Relaxed structures: Pm-3m TiIr3(111) on P21/c Pd7Se2(100)

2 cells of TiIr3(111) on 1 of Pd7Se2(100), with [10-1] along [010]; the film is strained by +0.5% and −1.2% in the plane and +0.3% along its normal. The learned potential PET-MAD placed the film on the substrate, for up to three pairs of terminations. DFT then relaxed up to 6 Å on each side of the interface, with the rest of the substrate held and the rest of the film rigid, and the same atoms of each slab alone.

The interface (36 Ir, 42 Pd, 12 Se and 12 Ti atoms), relaxed in r2SCAN+rVV10:
102
Lattice="5.3641 0 0 0 9.4575 0 0 0 43.2" pbc="T T F"
Se 3.962 2.555 7.46
Se 4.097 7.275 7.456
Pd 2.525 0.628 7.771
Pd 0.163 5.342 7.763
Pd 1.851 3.119 8.654
Pd 0.836 7.839 8.655
Pd 5.34 1.052 8.881
Pd 2.709 5.78 8.877
Pd 4.52 3.672 9.567
Pd 3.527 8.398 9.559
Se 1.281 4.597 10.513
Se 1.401 9.323 10.511
Pd 3.18 1.563 10.644
Pd 4.865 6.296 10.646
Pd 0.58 2.255 11.645
Pd 2.103 6.987 11.645
Pd 3.207 4.181 12.001
Pd 4.839 8.909 12
Pd 2.249 0.121 12.924
Pd 0.433 4.85 12.924
Se 3.905 1.963 13.032
Se 4.141 6.692 13.032
Pd 1.84 2.704 14.152
Pd 0.842 7.433 14.152
Pd 0 0.716 14.555
Pd 2.682 5.444 14.555
Pd 4.522 3.455 14.957
Pd 3.524 8.184 14.957
Se 1.223 4.197 16.078
Se 1.459 8.925 16.078
Pd 3.115 1.31 16.186
Pd 4.931 6.039 16.186
Pd 0.531 1.958 17.159
Pd 2.151 6.687 17.159
Pd 3.213 3.844 17.506
Pd 4.833 8.573 17.506
Pd 2.24 9.241 18.44
Pd 0.442 4.497 18.454
Se 4.22 6.368 18.541
Se 3.823 1.649 18.567
Pd 1.841 2.485 19.81
Pd 0.841 7.212 19.764
Pd 0.011 0.477 20.02
Pd 2.688 5.212 20.013
Pd 3.589 7.87 20.413
Pd 4.455 3.124 20.452
Se 0.728 4.571 21.39
Se 1.901 9.195 21.458
Pd 0.916 1.903 22.441
Pd 1.692 6.695 22.418
Pd 3.612 1.407 22.466
Pd 4.349 6.111 22.458
Pd 2.754 3.939 22.565
Pd 5.149 8.671 22.581
Ir 1.245 0.168 24.703
Ir 5.207 2.513 24.728
Ir 1.261 4.9 24.682
Ir 2.665 7.243 24.748
Ir 3.93 0.146 24.79
Ti 2.552 2.494 24.793
Ir 3.938 4.876 24.788
Ti 5.319 7.228 24.8
Ir 2.59 0.956 26.936
Ti 5.278 0.965 26.875
Ir 1.241 3.323 26.909
Ir 3.919 3.32 26.934
Ti 2.595 5.692 26.877
Ir 5.285 5.683 26.933
Ir 3.955 8.049 26.942
Ir 1.268 8.05 26.917
Ir 1.251 1.775 29.139
Ir 3.929 1.766 29.145
Ir 2.586 4.128 29.143
Ir 1.258 6.502 29.142
Ir 3.945 6.492 29.145
Ir 5.287 8.858 29.146
Ti 5.274 4.128 29.164
Ti 2.601 8.858 29.167
Ir 1.256 0.209 31.366
Ir 3.936 0.21 31.366
Ti 2.596 2.574 31.365
Ir 5.278 2.573 31.366
Ir 1.254 4.939 31.366
Ir 3.938 4.938 31.366
Ir 2.596 7.301 31.366
Ti 5.278 7.303 31.365
Ir 2.597 1.014 33.585
Ti 5.276 1.01 33.639
Ir 1.259 3.373 33.588
Ir 3.936 3.373 33.588
Ti 2.594 5.739 33.639
Ir 5.279 5.743 33.585
Ir 1.254 8.102 33.588
Ir 3.941 8.102 33.588
Ti 5.282 4.179 35.664
Ti 2.599 8.908 35.664
Ir 1.247 1.811 35.765
Ir 3.956 1.808 35.764
Ir 2.597 4.203 35.761
Ir 1.274 6.536 35.764
Ir 3.929 6.54 35.765
Ir 5.279 8.932 35.761

The slab of P21/c Pd7Se2(100) alone (42 Pd and 12 Se atoms), relaxed in r2SCAN+rVV10:
54
Lattice="5.3641 0 0 0 9.4575 0 0 0 28.8" pbc="T T F"
Se 3.962 2.555 6.778
Se 4.097 7.275 6.774
Pd 2.525 0.628 7.089
Pd 0.163 5.342 7.081
Pd 1.851 3.119 7.972
Pd 0.836 7.839 7.973
Pd 5.34 1.052 8.199
Pd 2.709 5.78 8.194
Pd 4.52 3.672 8.885
Pd 3.527 8.398 8.877
Se 1.281 4.597 9.831
Se 1.401 9.323 9.829
Pd 3.18 1.563 9.962
Pd 4.865 6.296 9.964
Pd 0.58 2.255 10.963
Pd 2.103 6.987 10.963
Pd 3.207 4.181 11.319
Pd 4.839 8.909 11.318
Pd 2.249 0.121 12.242
Pd 0.433 4.85 12.242
Se 3.905 1.963 12.35
Se 4.141 6.692 12.35
Pd 1.84 2.704 13.47
Pd 0.842 7.433 13.47
Pd 0 0.716 13.873
Pd 2.682 5.444 13.873
Pd 4.522 3.455 14.275
Pd 3.524 8.184 14.275
Se 1.223 4.197 15.395
Se 1.459 8.925 15.395
Pd 3.115 1.31 15.504
Pd 4.931 6.039 15.504
Pd 0.531 1.958 16.477
Pd 2.151 6.687 16.477
Pd 3.213 3.844 16.824
Pd 4.833 8.573 16.824
Pd 0.384 4.525 17.784
Pd 2.297 9.254 17.784
Se 3.891 1.727 17.921
Se 4.155 6.456 17.921
Pd 1.873 2.403 19.065
Pd 0.81 7.132 19.066
Pd 0.001 0.351 19.212
Pd 2.681 5.08 19.212
Pd 4.709 3.12 19.864
Pd 3.338 7.849 19.864
Pd 3.413 0.979 21.024
Pd 4.633 5.708 21.024
Pd 2.636 3.631 21.517
Pd 0.046 8.36 21.517
Pd 0.811 1.502 21.583
Pd 1.871 6.23 21.583
Se 0.327 3.856 22.113
Se 2.355 8.584 22.113

The strained slab of Pm-3m TiIr3(111) alone (36 Ir and 12 Ti atoms), relaxed in r2SCAN+rVV10:
48
Lattice="5.3641 0 0 0 9.4575 0 0 0 25.6" pbc="T T F"
Ir 1.233 0.154 7.309
Ir 3.952 0.155 7.309
Ti 2.592 2.508 7.346
Ir 5.274 2.476 7.309
Ir 1.27 4.884 7.309
Ir 3.915 4.883 7.309
Ir 2.592 7.205 7.309
Ti 5.274 7.237 7.346
Ir 2.592 0.966 9.469
Ti 5.274 0.956 9.451
Ir 1.258 3.313 9.463
Ir 3.926 3.312 9.463
Ti 2.592 5.684 9.451
Ir 5.274 5.695 9.469
Ir 1.244 8.041 9.463
Ir 3.94 8.042 9.463
Ir 1.252 1.763 11.683
Ir 3.932 1.762 11.683
Ir 2.592 4.122 11.683
Ti 5.274 4.125 11.718
Ir 1.25 6.491 11.683
Ir 3.934 6.491 11.683
Ti 2.592 8.854 11.718
Ir 5.274 8.851 11.683
Ir 1.251 0.202 13.909
Ir 3.932 0.203 13.909
Ti 2.592 2.566 13.909
Ir 5.274 2.565 13.909
Ir 1.25 4.931 13.909
Ir 3.933 4.93 13.909
Ir 2.591 7.294 13.909
Ti 5.274 7.295 13.909
Ir 2.593 1.006 16.128
Ir 1.255 3.366 16.131
Ir 3.932 3.365 16.131
Ir 5.275 5.735 16.128
Ir 1.25 8.094 16.131
Ir 3.937 8.094 16.131
Ti 5.272 1.002 16.183
Ti 2.59 5.731 16.183
Ti 5.277 4.171 18.208
Ti 2.595 8.9 18.208
Ir 1.243 1.803 18.308
Ir 3.952 1.8 18.308
Ir 2.593 4.195 18.304
Ir 1.27 6.529 18.308
Ir 3.925 6.532 18.308
Ir 5.275 8.924 18.304

The interface (36 Ir, 42 Pd, 12 Se and 12 Ti atoms), relaxed in r2SCAN+rVV10:
102
Lattice="5.3641 0 0 0 9.4575 0 0 0 43.2" pbc="T T F"
Se 4.525 1.097 7.546
Se 3.508 5.825 7.539
Pd 0.804 2.804 7.997
Pd 3.451 3.35 8.033
Pd 1.869 7.532 7.988
Pd 4.589 8.08 8.038
Pd 2.539 0.649 8.782
Pd 0.135 5.383 8.783
Pd 0.023 0.748 9.867
Pd 2.651 5.476 9.863
Pd 1.996 2.767 10.341
Pd 0.685 7.496 10.341
Pd 4.645 3.41 10.575
Pd 3.399 8.135 10.577
Se 1.245 4.524 11.714
Se 1.435 9.256 11.712
Pd 3.434 1.181 11.819
Pd 4.609 5.909 11.817
Pd 0.531 1.958 12.778
Pd 2.151 6.687 12.778
Pd 3.213 3.844 13.125
Pd 4.833 8.573 13.125
Pd 0.433 4.492 14.098
Pd 2.249 9.221 14.098
Se 3.905 1.605 14.207
Se 4.141 6.334 14.207
Pd 1.84 2.347 15.327
Pd 0.842 7.075 15.327
Pd 0 0.358 15.729
Pd 2.682 5.087 15.729
Pd 4.522 3.098 16.132
Pd 3.524 7.826 16.132
Se 1.223 3.839 17.252
Se 1.459 8.568 17.252
Pd 3.115 0.952 17.36
Pd 4.931 5.681 17.36
Pd 0.459 1.674 18.3
Pd 2.193 6.395 18.283
Pd 3.326 3.521 18.554
Pd 4.724 8.243 18.559
Pd 0.574 4.139 19.696
Pd 2.108 8.877 19.686
Se 3.945 5.583 19.798
Se 4.141 0.804 19.871
Pd 2.141 2.077 20.488
Pd 0.571 6.811 20.507
Pd 2.647 4.737 21.62
Pd 0.093 0.004 21.706
Pd 5.345 4.687 22.433
Pd 2.758 9.412 22.426
Pd 3.909 2.354 22.499
Pd 4.171 7.064 22.506
Se 1.101 2.465 22.653
Se 1.639 7.171 22.658
Ir 0.002 1.508 24.687
Ir 1.38 3.902 24.685
Ir 4.06 3.896 24.716
Ir 2.729 6.236 24.7
Ir 1.35 8.63 24.672
Ir 4.035 8.624 24.714
Ti 2.729 1.498 24.79
Ti 0.002 6.226 24.794
Ti 0.025 3.089 26.849
Ti 2.706 7.819 26.849
Ir 1.36 0.732 26.893
Ir 4.043 0.724 26.892
Ir 2.701 3.086 26.892
Ir 1.372 5.46 26.898
Ir 4.054 5.452 26.897
Ir 0.032 7.816 26.891
Ir 1.367 2.279 29.11
Ir 4.046 2.285 29.109
Ir 0.03 4.646 29.111
Ti 2.708 4.648 29.136
Ir 1.365 7.009 29.111
Ir 4.051 7.015 29.109
Ti 0.023 9.377 29.134
Ir 2.702 9.376 29.109
Ir 0.025 1.478 31.333
Ti 2.707 1.477 31.332
Ir 1.367 3.842 31.333
Ir 4.047 3.841 31.333
Ti 0.025 6.206 31.332
Ir 2.707 6.207 31.333
Ir 1.365 8.57 31.333
Ir 4.049 8.57 31.333
Ir 1.37 0.678 33.555
Ir 4.047 0.678 33.555
Ti 0.023 3.041 33.606
Ir 2.708 3.037 33.552
Ir 1.365 5.407 33.555
Ir 4.052 5.407 33.555
Ir 0.026 7.766 33.552
Ti 2.705 7.77 33.606
Ti 2.71 4.601 35.632
Ti 0.028 9.33 35.632
Ir 1.358 2.24 35.732
Ir 4.067 2.244 35.731
Ir 0.026 4.577 35.727
Ir 1.385 6.972 35.731
Ir 4.04 6.969 35.732
Ir 2.708 9.306 35.727

The slab of P21/c Pd7Se2(100) alone (42 Pd and 12 Se atoms), relaxed in r2SCAN+rVV10:
54
Lattice="5.3641 0 0 0 9.4575 0 0 0 28.8" pbc="T T F"
Se 4.525 1.097 6.758
Se 3.508 5.825 6.752
Pd 0.804 2.804 7.209
Pd 3.451 3.35 7.245
Pd 1.869 7.532 7.2
Pd 4.589 8.08 7.25
Pd 2.539 0.649 7.995
Pd 0.135 5.383 7.995
Pd 0.023 0.748 9.079
Pd 2.651 5.476 9.075
Pd 1.996 2.767 9.554
Pd 0.685 7.496 9.553
Pd 4.645 3.41 9.787
Pd 3.399 8.135 9.789
Se 1.245 4.524 10.927
Se 1.435 9.256 10.924
Pd 3.434 1.181 11.031
Pd 4.609 5.909 11.029
Pd 0.531 1.958 11.99
Pd 2.151 6.687 11.99
Pd 3.213 3.844 12.337
Pd 4.833 8.573 12.337
Pd 0.433 4.492 13.311
Pd 2.249 9.221 13.311
Se 3.905 1.605 13.419
Se 4.141 6.334 13.419
Pd 1.84 2.347 14.539
Pd 0.842 7.075 14.539
Pd 0 0.358 14.941
Pd 2.682 5.087 14.941
Pd 4.522 3.098 15.344
Pd 3.524 7.826 15.344
Se 1.223 3.839 16.464
Se 1.459 8.568 16.464
Pd 3.115 0.952 16.573
Pd 4.931 5.681 16.573
Pd 0.501 1.604 17.477
Pd 2.182 6.332 17.479
Pd 3.217 3.477 17.887
Pd 4.831 8.204 17.889
Pd 0.444 4.207 18.869
Pd 2.241 8.931 18.869
Se 3.961 1.198 18.98
Se 4.087 5.93 18.982
Pd 1.773 2.066 19.955
Pd 0.912 6.795 19.962
Pd 2.649 4.699 20.598
Pd 0.036 9.428 20.597
Pd 4.499 2.656 20.854
Pd 3.55 7.385 20.859
Pd 2.884 0.424 21.705
Pd 5.163 5.148 21.707
Se 1.252 3.256 22.035
Se 1.433 7.989 22.039

The interface (36 Ir, 42 Pd, 12 Se and 12 Ti atoms), relaxed in r2SCAN+rVV10:
102
Lattice="5.3641 0 0 0 9.4575 0 0 0 43.2" pbc="T T F"
Pd 3.382 4.112 7.354
Pd 4.662 8.841 7.361
Se 3.875 1.738 7.838
Se 4.167 6.464 7.836
Pd 0.602 4.836 8.049
Pd 2.077 0.107 8.053
Pd 1.878 2.635 9.181
Pd 0.803 7.362 9.183
Pd 2.706 5.422 9.647
Pd 5.337 0.693 9.653
Pd 4.533 3.337 9.89
Pd 3.51 8.064 9.891
Se 1.191 4.108 11.03
Se 1.489 8.836 11.03
Pd 3.129 1.241 11.195
Pd 4.913 5.97 11.196
Pd 0.564 1.916 12.175
Pd 2.117 6.646 12.175
Pd 3.213 3.844 12.467
Pd 4.833 8.573 12.467
Pd 0.433 4.492 13.441
Pd 2.249 9.221 13.441
Se 3.905 1.605 13.549
Se 4.141 6.334 13.549
Pd 1.84 2.347 14.669
Pd 0.842 7.075 14.669
Pd 0 0.358 15.072
Pd 2.682 5.087 15.072
Pd 4.522 3.098 15.474
Pd 3.524 7.826 15.474
Se 1.223 3.839 16.594
Se 1.459 8.568 16.594
Pd 3.115 0.952 16.703
Pd 4.931 5.681 16.703
Pd 0.531 1.6 17.676
Pd 2.151 6.329 17.676
Pd 3.204 3.52 18.001
Pd 4.844 8.249 18.001
Pd 0.344 4.155 18.942
Pd 2.34 8.883 18.941
Se 3.993 1.247 19.21
Se 4.056 5.976 19.208
Pd 1.873 2.117 20.034
Pd 0.811 6.845 20.035
Pd 0.228 0.011 20.63
Pd 2.459 4.74 20.628
Pd 4.506 2.887 21.006
Pd 3.544 7.615 21.005
Se 0.735 4.146 22.44
Se 1.954 8.875 22.44
Pd 1.277 1.765 22.633
Pd 1.413 6.493 22.633
Pd 3.983 0.778 22.678
Pd 4.07 5.507 22.676
Ir 1.357 3.521 24.786
Ir 4.026 3.524 24.798
Ir 1.334 8.25 24.785
Ir 4.029 8.252 24.799
Ti 2.66 1.186 24.934
Ir 5.355 1.18 24.901
Ti 0.031 5.915 24.934
Ir 2.7 5.909 24.901
Ir 1.352 0.346 27.025
Ir 4.027 0.339 27.032
Ti 0.006 2.728 26.992
Ir 2.694 2.714 27.012
Ir 1.339 5.075 27.025
Ir 4.028 5.068 27.032
Ir 5.361 7.443 27.012
Ti 2.684 7.457 26.992
Ir 1.346 1.911 29.234
Ir 4.03 1.903 29.236
Ir 1.345 6.64 29.234
Ir 4.026 6.631 29.236
Ir 0.005 4.276 29.25
Ti 2.684 4.27 29.269
Ti 0.006 8.998 29.269
Ir 2.686 9.005 29.25
Ir 0.004 1.101 31.463
Ti 2.687 1.1 31.463
Ir 1.346 3.464 31.464
Ir 4.027 3.464 31.463
Ti 0.004 5.828 31.463
Ir 2.686 5.83 31.463
Ir 1.345 8.192 31.463
Ir 4.028 8.193 31.464
Ir 1.35 0.3 33.686
Ir 4.026 0.301 33.685
Ti 0.003 2.664 33.737
Ir 2.688 2.66 33.682
Ir 1.344 5.03 33.685
Ir 4.032 5.029 33.686
Ir 0.006 7.389 33.682
Ti 2.684 7.392 33.737
Ti 2.69 4.224 35.762
Ti 0.008 8.953 35.762
Ir 1.338 1.863 35.863
Ir 4.047 1.866 35.862
Ir 0.006 4.2 35.858
Ir 1.365 6.595 35.862
Ir 4.02 6.592 35.863
Ir 2.688 8.929 35.858

The slab of P21/c Pd7Se2(100) alone (42 Pd and 12 Se atoms), relaxed in r2SCAN+rVV10:
54
Lattice="5.3641 0 0 0 9.4575 0 0 0 28.8" pbc="T T F"
Pd 3.382 4.112 6.683
Pd 4.662 8.841 6.69
Se 3.875 1.738 7.167
Se 4.167 6.464 7.165
Pd 2.077 0.107 7.382
Pd 0.602 4.836 7.378
Pd 1.878 2.635 8.511
Pd 0.803 7.362 8.512
Pd 5.337 0.693 8.982
Pd 2.706 5.422 8.977
Pd 4.533 3.337 9.219
Pd 3.51 8.064 9.22
Se 1.191 4.108 10.359
Se 1.489 8.836 10.359
Pd 3.129 1.241 10.524
Pd 4.913 5.97 10.525
Pd 0.564 1.916 11.505
Pd 2.117 6.646 11.504
Pd 3.213 3.844 11.797
Pd 4.833 8.573 11.797
Pd 0.433 4.492 12.77
Pd 2.249 9.221 12.77
Se 3.905 1.605 12.878
Se 4.141 6.334 12.878
Pd 1.84 2.347 13.998
Pd 0.842 7.075 13.998
Pd 0 0.358 14.401
Pd 2.682 5.087 14.401
Pd 4.522 3.098 14.804
Pd 3.524 7.826 14.804
Se 1.223 3.839 15.924
Se 1.459 8.568 15.924
Pd 3.115 0.952 16.032
Pd 4.931 5.681 16.032
Pd 0.531 1.6 17.005
Pd 2.151 6.329 17.005
Pd 3.227 3.484 17.331
Pd 4.819 8.213 17.33
Pd 0.446 4.186 18.29
Pd 2.236 8.916 18.289
Se 3.894 1.277 18.445
Se 4.153 6.006 18.445
Pd 1.854 2.07 19.588
Pd 0.829 6.798 19.586
Pd 2.647 4.727 19.867
Pd 0.036 9.455 19.866
Pd 4.54 2.812 20.292
Pd 3.507 7.541 20.291
Pd 3.285 0.615 21.463
Pd 4.763 5.344 21.461
Se 1.148 3.683 21.631
Se 1.535 8.412 21.631
Pd 0.659 1.332 22.126
Pd 2.023 6.062 22.126
